Relaxed surfaces of Zr8C3N2 (C2/m)

Miller indices refer to the conventional cell with roughly a = 11.5 Å, b = 6.6 Å, c = 5.8 Å, beta = 109.9°. A slab's termination, or an adsorbate's site, needn't be the most stable one. Unless it was free, the lattice is the bulk crystal's, which may come from another functional.

A (20-1) slab with OH added as an adsorbate (C6HN4OZr16), relaxed in RPBE with the first 13 atoms held:
28
Lattice="6.6375 0 0 -3.3188 6.6224 0 0 0 22.2403" pbc="T T F"
N 3.319 0.001 6.221
N 0 0.042 6.297
C 0 3.369 6.254
Zr 1.574 1.625 6.424
Zr 5.064 1.625 6.424
Zr -1.564 5.075 6.387
Zr 1.564 5.075 6.387
Zr 3.319 0.096 8.581
Zr 0 0.073 8.684
C 1.664 1.665 8.678
C 4.973 1.665 8.678
Zr 0 3.257 8.671
Zr 3.319 3.234 8.775
Zr 1.609 1.71 10.977
Zr 5.028 1.708 10.979
N 0 3.339 11.01
N 3.32 3.325 11.038
Zr -1.704 4.942 11.037
Zr 1.703 4.941 11.035
C -3.317 6.62 11.024
Zr -0.001 3.464 13.209
Zr 3.314 6.518 13.241
Zr 3.32 3.34 13.307
C -1.646 4.994 13.378
C 1.641 4.983 13.381
Zr 0.001 6.597 13.435
O 3.408 1.683 14.847
H 2.684 1.711 15.496

A (20-1) slab with OH added as an adsorbate (C6HN4OZr16), relaxed in RPBE with the first 13 atoms held:
28
Lattice="6.6375 0 0 -3.3188 6.6224 0 0 0 22.2403" pbc="T T F"
N 3.319 0.001 6.221
N 0 0.042 6.297
C 0 3.369 6.254
Zr 1.574 1.625 6.424
Zr 5.064 1.625 6.424
Zr -1.564 5.075 6.387
Zr 1.564 5.075 6.387
Zr 3.319 0.096 8.581
Zr 0 0.073 8.684
C 1.664 1.665 8.678
C 4.973 1.665 8.678
Zr 0 3.257 8.671
Zr 3.319 3.234 8.775
Zr 1.612 1.702 10.921
Zr 5.037 1.699 10.99
N 0.005 3.326 11.007
N 3.322 3.317 11.032
C 3.322 6.614 11.031
Zr -1.691 4.928 11.067
Zr 1.701 4.94 11.06
Zr 0.04 3.388 13.262
Zr 3.283 3.355 13.272
Zr 3.348 6.527 13.293
C -1.647 4.923 13.41
C 1.658 4.974 13.418
Zr -0.027 6.499 13.363
O 1.664 1.654 14.346
H 1.649 1.67 15.321

A (221) slab with CO added as an adsorbate (C13N8OZr32), relaxed in RPBE with the first 26 atoms held:
54
Lattice="6.6398 0 0 0.0779 13.318 0 0 0 22.1752" pbc="T T F"
C 5.077 11.66 6.246
C 5.004 1.646 6.297
C 5.012 4.991 6.272
N 1.724 5.051 6.259
Zr 3.353 6.477 6.328
N 1.759 11.651 6.302
Zr 6.617 3.347 6.418
Zr 0.055 6.533 6.43
Zr 0.12 10.156 6.408
Zr 3.492 13.261 6.438
Zr 3.436 3.349 6.463
Zr 3.401 10.138 6.461
Zr 6.665 13.268 6.456
Zr 1.676 4.957 8.62
C 0.068 6.659 8.644
Zr 5.07 11.579 8.62
Zr 1.72 1.798 8.715
Zr 5.026 1.758 8.692
C 0.05 3.333 8.672
N 3.378 3.339 8.677
Zr 5.064 4.967 8.652
Zr 1.706 8.361 8.691
Zr 5.123 8.379 8.732
C 0.093 10 8.671
N 3.412 9.982 8.668
Zr 1.766 11.571 8.712
Zr 3.314 0.06 11.002
N 5.018 1.649 11.013
C 1.695 1.67 11.01
Zr 0.032 3.207 10.961
Zr 3.368 3.254 10.988
Zr 0.098 6.746 10.974
Zr 3.416 6.734 11.025
C 1.766 8.33 11.006
N 5.075 8.309 11.02
Zr 0.143 9.946 10.978
Zr 3.39 9.948 11.006
C 1.771 11.666 11.029
Zr 0.075 0.044 11.066
Zr 4.959 1.629 13.215
Zr 1.809 5.057 13.233
Zr 1.776 8.204 13.247
Zr 1.796 11.76 13.22
Zr 1.768 1.666 13.26
Zr 5 5.059 13.259
Zr 5.024 8.278 13.27
C 3.36 0.027 13.368
C 3.388 3.366 13.38
N 0.065 6.651 13.361
C 3.419 6.655 13.386
Zr 5.026 11.733 13.432
N 6.701 13.272 13.382
C 3.353 10.007 13.507
O 4.45 9.982 14.52

A (20-1) slab with CO added as an adsorbate (C7N4OZr16), relaxed in RPBE with the first 13 atoms held:
28
Lattice="6.6375 0 0 -3.3188 6.6224 0 0 0 22.2403" pbc="T T F"
N 3.319 0.001 6.221
N 0 0.042 6.297
C 0 3.369 6.254
Zr 1.574 1.625 6.424
Zr 5.064 1.625 6.424
Zr -1.564 5.075 6.387
Zr 1.564 5.075 6.387
Zr 3.319 0.096 8.581
Zr 0 0.073 8.684
C 1.664 1.665 8.678
C 4.973 1.665 8.678
Zr 0 3.257 8.671
Zr 3.319 3.234 8.775
Zr 1.627 1.703 11.026
Zr 5.031 1.717 10.963
N 0.006 3.328 11.025
N 3.312 3.336 11.041
Zr -1.706 4.925 11.037
Zr 1.693 4.96 11.029
C -3.315 6.618 11.026
Zr 0.028 3.408 13.231
Zr 3.341 6.558 13.245
Zr 3.243 3.348 13.298
C 1.612 4.983 13.34
C -1.681 4.976 13.369
Zr -0.099 6.58 13.433
C 1.559 1.67 13.588
O 2.689 1.68 14.57

A (20-1) slab with CO added as an adsorbate (C7N4OZr16), relaxed in RPBE with the first 13 atoms held:
28
Lattice="6.6375 0 0 -3.3188 6.6224 0 0 0 22.2403" pbc="T T F"
C -1.647 4.95 6.285
C 1.647 4.95 6.285
Zr 0 6.485 6.377
Zr 3.319 6.518 6.444
Zr 0 3.4 6.473
Zr 3.319 3.373 6.461
Zr -1.716 4.922 8.635
Zr 1.716 4.922 8.635
C 0 0 8.705
N 0 3.317 8.71
N 3.319 3.305 8.7
Zr 1.603 1.701 8.775
Zr 5.035 1.701 8.775
Zr 0 0.062 11.034
Zr 0 3.273 11.009
Zr 3.319 3.261 11.03
Zr 3.319 0.063 11.113
C 1.661 1.666 11.071
C 4.977 1.666 11.071
Zr 1.61 1.647 13.276
Zr 5.029 1.647 13.276
N 0.001 0.093 13.397
C 0 3.372 13.43
N 0.001 6.551 13.358
C 3.319 3.281 13.505
Zr -1.647 4.987 13.482
Zr 1.646 4.987 13.481
O 3.319 4.184 14.646

A (221) slab with N added as an adsorbate (C12N9Zr32), relaxed in RPBE with the first 26 atoms held:
53
Lattice="6.6398 0 0 0.0779 13.318 0 0 0 22.1752" pbc="T T F"
C 5.077 11.66 6.246
C 5.004 1.646 6.297
C 5.012 4.991 6.272
N 1.724 5.051 6.259
Zr 3.353 6.477 6.328
N 1.759 11.651 6.302
Zr 6.617 3.347 6.418
Zr 0.055 6.533 6.43
Zr 0.12 10.156 6.408
Zr 3.492 13.261 6.438
Zr 3.436 3.349 6.463
Zr 3.401 10.138 6.461
Zr 6.665 13.268 6.456
Zr 1.676 4.957 8.62
C 0.068 6.659 8.644
Zr 5.07 11.579 8.62
Zr 1.72 1.798 8.715
Zr 5.026 1.758 8.692
C 0.05 3.333 8.672
N 3.378 3.339 8.677
Zr 5.064 4.967 8.652
Zr 1.706 8.361 8.691
Zr 5.123 8.379 8.732
C 0.093 10 8.671
N 3.412 9.982 8.668
Zr 1.766 11.571 8.712
Zr 3.33 0.046 11.012
C 1.704 1.67 11.014
N 5.024 1.653 11.012
Zr 0.037 3.202 10.968
Zr 3.375 3.251 11.001
Zr 3.42 6.735 11.042
Zr 0.091 6.757 10.979
C 1.762 8.327 11.002
N 5.075 8.336 11.011
Zr 3.366 9.947 10.981
Zr 0.149 9.951 10.961
C 1.764 11.666 11.022
Zr 0.084 0.04 11.073
Zr 4.961 1.607 13.221
Zr 1.817 5.097 13.244
Zr 5.013 8.287 13.208
Zr 1.834 11.705 13.226
Zr 1.778 1.635 13.264
Zr 5.007 5.091 13.264
Zr 1.808 8.257 13.258
Zr 5.013 11.729 13.35
C 3.398 3.365 13.387
N 0.093 6.679 13.373
C 3.417 6.694 13.417
N 3.472 10.01 13.371
N 0.087 13.233 13.385
C 3.447 13.305 13.396

A (20-1) slab with N added as an adsorbate (C6N5Zr16), relaxed in RPBE with the first 13 atoms held:
27
Lattice="6.6375 0 0 -3.3188 6.6224 0 0 0 22.2403" pbc="T T F"
N 3.319 0.001 6.221
N 0 0.042 6.297
C 0 3.369 6.254
Zr 1.574 1.625 6.424
Zr 5.064 1.625 6.424
Zr -1.564 5.075 6.387
Zr 1.564 5.075 6.387
Zr 3.319 0.096 8.581
Zr 0 0.073 8.684
C 1.664 1.665 8.678
C 4.973 1.665 8.678
Zr 0 3.257 8.671
Zr 3.319 3.234 8.775
Zr 1.607 1.7 11.009
Zr 5.041 1.717 10.961
N 0.008 3.327 11.022
N 3.315 3.319 11.038
Zr 1.705 4.96 11.046
C 3.318 6.615 11.023
Zr -1.689 4.93 11.053
Zr 3.241 3.339 13.238
Zr 0.072 3.378 13.243
Zr -3.254 6.573 13.253
N 1.692 1.65 13.42
C -1.654 4.969 13.416
C 1.642 4.961 13.38
Zr -0.105 6.551 13.355

A (20-1) slab with N added as an adsorbate (C6N5Zr16), relaxed in RPBE with the first 13 atoms held:
27
Lattice="6.6375 0 0 -3.3188 6.6224 0 0 0 22.2403" pbc="T T F"
C -1.647 4.95 6.285
C 1.647 4.95 6.285
Zr 0 6.485 6.377
Zr 3.319 6.518 6.444
Zr 0 3.4 6.473
Zr 3.319 3.373 6.461
Zr -1.716 4.922 8.635
Zr 1.716 4.922 8.635
C 0 0 8.705
N 0 3.317 8.71
N 3.319 3.305 8.7
Zr 1.603 1.701 8.775
Zr 5.035 1.701 8.775
Zr 0 0.083 11.029
Zr 3.319 3.232 11.01
Zr 0 3.267 11.017
Zr 3.319 0.068 11.121
C 1.663 1.662 11.078
C 4.975 1.662 11.078
Zr 1.649 1.681 13.293
Zr 4.988 1.682 13.293
N 0 0.011 13.433
N 3.319 3.366 13.404
Zr -1.658 4.973 13.36
Zr 1.658 4.972 13.36
N 0 6.604 13.406
C 0 3.364 13.465

A (221) slab with Cl added as an adsorbate (C12ClN8Zr32), relaxed in RPBE with the first 26 atoms held:
53
Lattice="6.6398 0 0 0.0779 13.318 0 0 0 22.1752" pbc="T T F"
C 5.077 11.66 6.246
C 5.004 1.646 6.297
C 5.012 4.991 6.272
N 1.724 5.051 6.259
Zr 3.353 6.477 6.328
N 1.759 11.651 6.302
Zr 6.617 3.347 6.418
Zr 0.055 6.533 6.43
Zr 0.12 10.156 6.408
Zr 3.492 13.261 6.438
Zr 3.436 3.349 6.463
Zr 3.401 10.138 6.461
Zr 6.665 13.268 6.456
Zr 1.676 4.957 8.62
C 0.068 6.659 8.644
Zr 5.07 11.579 8.62
Zr 1.72 1.798 8.715
Zr 5.026 1.758 8.692
C 0.05 3.333 8.672
N 3.378 3.339 8.677
Zr 5.064 4.967 8.652
Zr 1.706 8.361 8.691
Zr 5.123 8.379 8.732
C 0.093 10 8.671
N 3.412 9.982 8.668
Zr 1.766 11.571 8.712
Zr 0.041 3.233 10.918
Zr 3.363 9.946 10.945
Zr 3.341 0.055 11.023
C 1.715 1.689 11.012
N 5.029 1.681 11.004
Zr 3.38 3.262 10.984
Zr 0.082 6.736 10.976
C 1.751 8.318 11.004
N 5.077 8.332 11.009
Zr 0.139 9.96 10.982
C 1.773 11.67 11.035
Zr 0.092 0.065 11.061
Zr 3.415 6.741 11.054
Zr 4.971 1.671 13.234
Zr 5.089 8.189 13.215
Zr 1.794 11.799 13.245
Zr 1.798 1.666 13.281
Zr 1.821 5.054 13.289
Zr 4.991 5.062 13.303
Zr 1.726 8.17 13.267
Zr 5.13 11.854 13.336
C 3.395 0.039 13.39
C 3.408 3.368 13.38
N 0.086 6.706 13.405
C 3.407 6.66 13.416
N 0.122 13.257 13.412
Cl 0.079 3.334 14.855

A (221) slab with Cl added as an adsorbate (C12ClN8Zr32), relaxed in RPBE with the first 26 atoms held:
53
Lattice="6.6398 0 0 0.0779 13.318 0 0 0 22.1752" pbc="T T F"
C 5.077 11.66 6.246
C 5.004 1.646 6.297
C 5.012 4.991 6.272
N 1.724 5.051 6.259
Zr 3.353 6.477 6.328
N 1.759 11.651 6.302
Zr 6.617 3.347 6.418
Zr 0.055 6.533 6.43
Zr 0.12 10.156 6.408
Zr 3.492 13.261 6.438
Zr 3.436 3.349 6.463
Zr 3.401 10.138 6.461
Zr 6.665 13.268 6.456
Zr 1.676 4.957 8.62
C 0.068 6.659 8.644
Zr 5.07 11.579 8.62
Zr 1.72 1.798 8.715
Zr 5.026 1.758 8.692
C 0.05 3.333 8.672
N 3.378 3.339 8.677
Zr 5.064 4.967 8.652
Zr 1.706 8.361 8.691
Zr 5.123 8.379 8.732
C 0.093 10 8.671
N 3.412 9.982 8.668
Zr 1.766 11.571 8.712
Zr 0.092 0.047 11.049
Zr 3.34 0.038 11.016
C 1.718 1.666 11
N 5.029 1.652 11.004
Zr 0.05 3.203 10.963
Zr 3.38 3.247 10.982
Zr 0.079 6.751 10.965
C 1.752 8.318 10.995
N 5.072 8.33 11.03
Zr 3.363 9.944 10.954
Zr 0.135 9.959 10.993
C 1.776 11.668 11.028
Zr 3.416 6.741 11.056
Zr 4.973 1.647 13.207
Zr 1.831 5.042 13.211
Zr 4.992 5.058 13.24
Zr 1.72 8.142 13.24
Zr 1.784 11.795 13.21
Zr 1.799 1.654 13.256
Zr 5.075 8.228 13.276
C 3.408 3.352 13.391
N 0.075 6.677 13.352
C 3.42 6.67 13.417
N 0.108 13.25 13.393
C 3.482 13.312 13.39
Zr 5.129 11.8 13.478
Cl 5.188 9.979 15.384

A (20-1) slab with Cl added as an adsorbate (C6ClN4Zr16), relaxed in RPBE with the first 13 atoms held:
27
Lattice="6.6375 0 0 -3.3188 6.6224 0 0 0 22.2403" pbc="T T F"
N 3.319 0.001 6.221
N 0 0.042 6.297
C 0 3.369 6.254
Zr 1.574 1.625 6.424
Zr 5.064 1.625 6.424
Zr -1.564 5.075 6.387
Zr 1.564 5.075 6.387
Zr 3.319 0.096 8.581
Zr 0 0.073 8.684
C 1.664 1.665 8.678
C 4.973 1.665 8.678
Zr 0 3.257 8.671
Zr 3.319 3.234 8.775
Zr 1.613 1.7 10.938
Zr 5.038 1.699 10.99
N 0.005 3.326 11.01
N 3.322 3.319 11.033
Zr -1.692 4.931 11.049
Zr 1.698 4.943 11.046
C 3.322 6.613 11.026
Zr 0.027 3.402 13.259
Zr 3.299 3.377 13.266
Zr 3.336 6.52 13.288
C -1.646 4.928 13.387
C 1.657 4.981 13.396
Zr -0.014 6.493 13.378
Cl 1.66 1.654 14.909

A (20-1) slab with Cl added as an adsorbate (C6ClN4Zr16), relaxed in RPBE with the first 13 atoms held:
27
Lattice="6.6375 0 0 -3.3188 6.6224 0 0 0 22.2403" pbc="T T F"
N 3.319 0.001 6.221
N 0 0.042 6.297
C 0 3.369 6.254
Zr 1.574 1.625 6.424
Zr 5.064 1.625 6.424
Zr -1.564 5.075 6.387
Zr 1.564 5.075 6.387
Zr 3.319 0.096 8.581
Zr 0 0.073 8.684
C 1.664 1.665 8.678
C 4.973 1.665 8.678
Zr 0 3.257 8.671
Zr 3.319 3.234 8.775
Zr 1.612 1.705 10.981
Zr 5.026 1.705 10.982
N 0 3.34 11.006
N 3.319 3.325 11.04
Zr -1.701 4.944 11.025
Zr 1.701 4.944 11.025
C 3.319 6.619 11.023
Zr 0 3.459 13.197
Zr 3.319 6.52 13.234
Zr 3.319 3.376 13.293
C -1.643 4.987 13.369
C 1.644 4.987 13.369
Zr 0 6.553 13.454
Cl 3.302 1.69 15.401
